Relaxed structures from a DFT study of Te on N's site at the I2 stacking fault on (0001) in InN (P63mc)

They can include metastable forms and reference structures, such as a clean host or a free molecule. Learned potentials proposed many of the starting structures, and made any amorphous part.

A guest at one site (In96N95Te, charge +1), relaxed in r2SCAN:
192
Lattice="10.6427 -6.1446 0 0 12.2892 0 -1.7738 -1.0241 22.9259" pbc="T T T"
In 3.938 -0.223 0.161
In 1.775 3.523 0.161
In 10.255 5.922 0.161
N 5.33 -3.075 2.157
N 8.875 -3.073 2.161
N 7.105 -0.001 2.158
N 5.319 3.072 2.161
N 8.864 3.069 2.157
N 7.089 6.144 2.157
N 0 6.155 2.157
N 3.551 6.155 2.158
N 1.775 9.224 2.161
N -0.048 -0.027 2.255
N 3.599 -0.027 2.255
N 1.776 3.132 2.255
In 1.775 1.026 2.814
In 8.831 -5.1 2.913
In 3.553 -2.09 2.912
In 7.097 -2.047 2.863
In 5.363 1.045 2.913
In 8.871 1.027 2.877
In -0.034 4.124 2.912
In 3.585 4.123 2.913
In 7.097 4.099 2.863
In 1.775 7.171 2.863
In 5.324 7.171 2.877
In -0.002 10.2 2.913
N 7.096 -2.047 5.025
N 1.775 1.026 4.986
N 8.872 1.027 5.034
N 7.099 4.1 5.025
N 1.775 7.171 5.025
N 5.325 7.171 5.034
N 8.86 -5.113 5.059
N 3.549 -2.059 5.059
N 5.333 1.033 5.059
N -0.009 4.105 5.059
N 3.56 4.104 5.059
N 0.001 10.231 5.059
In 5.331 -3.072 5.739
In 8.862 -3.066 5.748
In 0.007 0.005 5.713
In 3.543 0.005 5.712
In 7.104 -0.004 5.735
In 1.775 3.068 5.712
In 5.334 3.081 5.747
In 8.863 3.073 5.74
In 7.091 6.14 5.74
In 0.004 6.155 5.739
In 3.548 6.156 5.735
In 1.775 9.21 5.748
N 5.324 -3.069 7.896
N 8.87 -3.071 7.903
N 0.004 0.004 7.877
N 3.545 0.004 7.876
N 7.1 -0.001 7.89
N 1.775 3.07 7.876
N 5.328 3.077 7.902
N 8.869 3.076 7.897
N 0.003 6.147 7.896
N 7.097 6.144 7.897
N 3.548 6.151 7.89
N 1.774 9.219 7.903
In 8.875 -5.122 8.584
In 3.549 -2.041 8.583
In 7.098 -2.045 8.589
In 1.774 1.025 8.581
In 5.322 1.023 8.572
In 8.87 1.026 8.584
In 0.006 4.095 8.583
In 3.545 4.099 8.572
In 7.099 4.1 8.599
In 1.777 7.171 8.589
In 5.323 7.17 8.584
In 0 10.249 8.584
N 5.322 1.021 10.739
N 8.868 1.028 10.748
N 3.545 4.1 10.739
N 5.323 7.168 10.748
N 8.874 -5.121 10.755
N 3.547 -2.042 10.753
N 7.1 -2.045 10.751
N 1.773 1.025 10.751
N 0.004 4.094 10.753
N 7.1 4.1 10.765
N 1.779 7.173 10.751
N 0.001 10.248 10.755
In 7.095 -4.094 11.434
In 5.326 -1.024 11.442
In 8.874 -1.019 11.442
In 7.091 2.046 11.442
In 3.553 2.052 11.429
In 1.776 5.126 11.442
In 5.316 5.12 11.442
In 0.001 8.193 11.434
In 3.554 8.196 11.442
In 1.773 -1.02 11.456
In 0.002 2.047 11.456
In 8.873 5.124 11.462
N 7.088 -4.09 13.6
N 1.775 -1.021 13.639
N 5.332 -1.027 13.61
N 8.871 -1.012 13.61
N 0.002 2.049 13.639
N 7.087 2.043 13.61
N 3.559 2.056 13.595
N 1.776 5.133 13.61
N 5.312 5.117 13.61
N 8.871 5.123 13.643
N 0.001 8.184 13.6
N 3.558 8.19 13.61
In 5.321 -3.069 14.313
In 8.852 -3.059 14.282
In 0.002 0.002 14.335
In 3.569 0.013 14.281
In 7.097 0.001 14.314
In 1.795 3.086 14.281
In 5.324 3.075 14.313
In 8.868 3.051 14.282
In 0.002 6.145 14.313
In 3.548 6.147 14.314
In 7.076 6.156 14.282
In 1.776 9.197 14.282
N 8.834 -3.044 16.442
N 3.59 0.021 16.442
N 8.866 3.029 16.443
N 1.812 3.1 16.442
N 7.055 6.165 16.443
N 1.78 9.174 16.442
N 5.324 -3.071 16.482
N 7.097 0.002 16.48
N 5.321 3.073 16.481
N 0.002 6.148 16.482
N 3.549 6.147 16.48
N 0.002 0.002 16.553
In 1.854 -1.067 17.046
In 0.002 2.141 17.046
In 8.792 5.077 17.045
In 7.096 -4.094 17.173
In 5.334 -1.027 17.17
In 8.869 -1.01 17.17
In 7.087 2.043 17.17
In 3.549 2.05 17.173
In 1.777 5.134 17.17
In 5.311 5.117 17.17
In 0.001 8.194 17.173
In 3.559 8.188 17.17
N 1.845 -1.062 19.211
N 0.002 2.131 19.211
N 8.801 5.082 19.211
N 5.326 -1.031 19.339
N 8.877 -1.014 19.339
N 7.087 2.052 19.339
N 1.769 5.13 19.339
N 5.319 5.113 19.339
N 3.559 8.196 19.339
N 7.114 -4.104 19.351
In 0.001 0.002 19.381
N 3.532 2.04 19.351
N 0.002 8.215 19.351
In 5.335 -3.077 20.036
In 8.883 -3.064 20.028
In 3.549 -0.012 20.028
In 7.097 0.002 20.012
In 1.763 3.081 20.028
In 5.311 3.067 20.036
In 8.858 3.082 20.027
In 3.549 6.147 20.012
In 7.097 6.132 20.027
In 0.002 6.161 20.036
In 1.787 9.227 20.028
Te 0.001 0.002 22.101
N 5.352 -3.087 22.211
N 8.827 -2.973 22.206
N 3.655 -0.009 22.206
N 7.097 0.002 22.175
N 8.808 2.988 22.205
N 5.294 3.057 22.211
N 1.819 3.172 22.206
N 3.549 6.147 22.175
N 6.99 6.136 22.205
N 0.002 6.18 22.211
N 1.838 9.132 22.206
In 7.123 -4.109 22.918
In 5.407 -1.052 22.915
In 8.854 -0.934 22.914
In 3.524 2.035 22.918
In 7.029 1.992 22.914
In 5.239 5.093 22.914
In 1.792 5.21 22.915
In 3.617 8.137 22.914
In 0.002 8.225 22.918
